Relaxed structures: In0.3125Ga0.6875Sb/In0.125Al0.875As0.4375Sb0.5625 on In0.125Al0.875Sb(001)

Each layer is strained to the substrate's lattice, and an alloy is one quasirandom cell.

Bulk In0.125Al0.875As0.4375Sb0.5625, strained in its (001) plane (14 Al, 7 As, 2 In and 9 Sb atoms), relaxed in r2SCAN+rVV10:
32
Lattice="8.7823 0 0 0 8.7823 0 0 0 11.5095" pbc="T T T"
Al 4.393 4.248 0.585
Al 4.301 0.137 0.728
Al 8.764 4.375 0.691
In 0.085 0.027 0.845
Sb 2.223 4.272 2.142
As 2.331 0.141 2.233
Sb 6.542 4.353 2.212
Sb 6.466 0.03 2.283
In 2.323 6.675 3.627
Al 2.231 2.104 3.735
Al 6.445 6.589 3.718
Al 6.571 2.181 3.811
As 0.021 2.133 5.064
As 4.384 2.163 5.098
Sb 8.716 6.615 5.138
As 4.465 6.621 5.189
Al 4.396 4.372 6.328
Al 0.006 4.24 6.415
Al 4.408 0.027 6.489
Al 8.775 0.121 6.572
As 2.231 0.042 7.83
As 6.556 0.051 7.854
Sb 2.239 4.365 7.85
Sb 6.55 4.353 7.878
Al 2.217 6.706 9.186
Al 6.562 6.722 9.219
Al 2.323 2.09 9.286
Al 6.45 2.073 9.316
Sb 0 2.222 10.649
As 4.377 2.131 10.728
Sb 0.015 6.571 10.684
Sb 4.37 6.639 10.768

A superlattice of the two layers (20 Al, 11 As, 15 Ga, 13 In and 37 Sb atoms), relaxed in r2SCAN:
96
Lattice="8.7823 0 0 0 8.7823 0 0 0 36.1002" pbc="T T T"
In 4.39 0.018 0.799
In 0.028 0.094 0.84
In 0.056 4.297 0.824
Ga 4.366 4.376 0.824
Sb 6.512 4.432 2.369
Sb 2.296 4.369 2.498
Sb 6.589 8.731 2.481
Sb 2.219 0.019 2.56
Ga 6.583 6.553 3.947
Ga 2.212 6.571 4.009
Ga 2.24 2.208 4.06
In 6.563 2.223 4.06
Sb 4.423 6.58 5.502
Sb 8.762 6.569 5.486
Sb 0.095 2.204 5.617
Sb 4.312 2.195 5.677
Ga 0 4.425 7.059
Ga 4.398 4.437 7.076
Ga 4.399 8.731 7.072
Ga 8.781 8.741 7.059
Sb 2.195 4.491 8.531
Sb 2.207 8.679 8.549
Sb 6.591 4.395 8.582
Sb 6.578 8.78 8.6
In 2.211 2.207 10.135
Ga 6.568 2.21 10.117
Ga 2.21 6.571 10.113
Ga 6.573 6.577 10.105
Sb 4.381 6.518 11.633
Sb 0.009 6.584 11.559
Sb 8.68 2.195 11.691
Sb 4.488 2.284 11.759
Ga 4.401 4.448 13.286
In 8.769 4.442 13.331
In 0.006 8.728 13.326
In 4.383 8.748 13.322
Sb 2.301 4.407 14.911
Sb 6.473 4.53 14.918
Sb 6.584 8.647 15.003
Sb 2.195 0 15.052
Ga 2.226 2.249 16.471
In 6.559 2.214 16.472
Ga 2.231 6.549 16.5
Ga 6.534 6.571 16.6
Sb 0.091 2.302 18.018
Sb 0.024 6.492 17.998
Sb 4.298 2.189 18.096
Sb 4.343 6.6 18.129
In 0.099 0.007 19.614
Al 0.002 4.395 19.625
Al 4.375 4.366 19.6
Al 4.264 0.037 19.651
Sb 6.493 0.015 21.119
As 2.284 0.109 21.123
Sb 2.202 4.301 21.117
Sb 6.565 4.371 21.143
Al 2.221 2.084 22.622
Al 6.468 6.61 22.621
In 2.288 6.693 22.582
Al 6.571 2.162 22.678
As 0.012 2.121 23.945
As 4.385 2.148 23.967
As 4.473 6.628 24.076
Sb 8.698 6.62 24.079
Al 4.399 4.365 25.2
Al 8.781 4.224 25.302
Al 4.41 0.027 25.369
Al 8.769 0.129 25.467
As 2.231 0.042 26.696
As 6.552 0.053 26.724
Sb 2.237 4.358 26.724
Sb 6.547 4.346 26.758
Al 2.214 6.712 28.05
Al 6.563 6.728 28.081
Al 2.32 2.078 28.152
Al 6.449 2.061 28.181
Sb 8.777 2.194 29.513
Sb 0.012 6.595 29.55
As 4.379 2.116 29.572
Sb 4.372 6.649 29.616
Al 4.399 4.241 30.895
Al 8.758 4.373 31.013
Al 4.306 0.141 31.098
In 0.073 0.028 31.271
Sb 2.229 4.258 32.419
Sb 6.536 4.347 32.511
As 2.358 0.151 32.621
Sb 6.428 0.029 32.709
In 2.366 6.624 33.919
Al 2.253 2.16 34.075
Al 6.414 6.526 34.069
Al 6.557 2.24 34.171
As 0.038 2.188 35.326
Sb 8.742 6.591 35.352
As 4.377 2.311 35.475
As 4.44 6.472 35.546
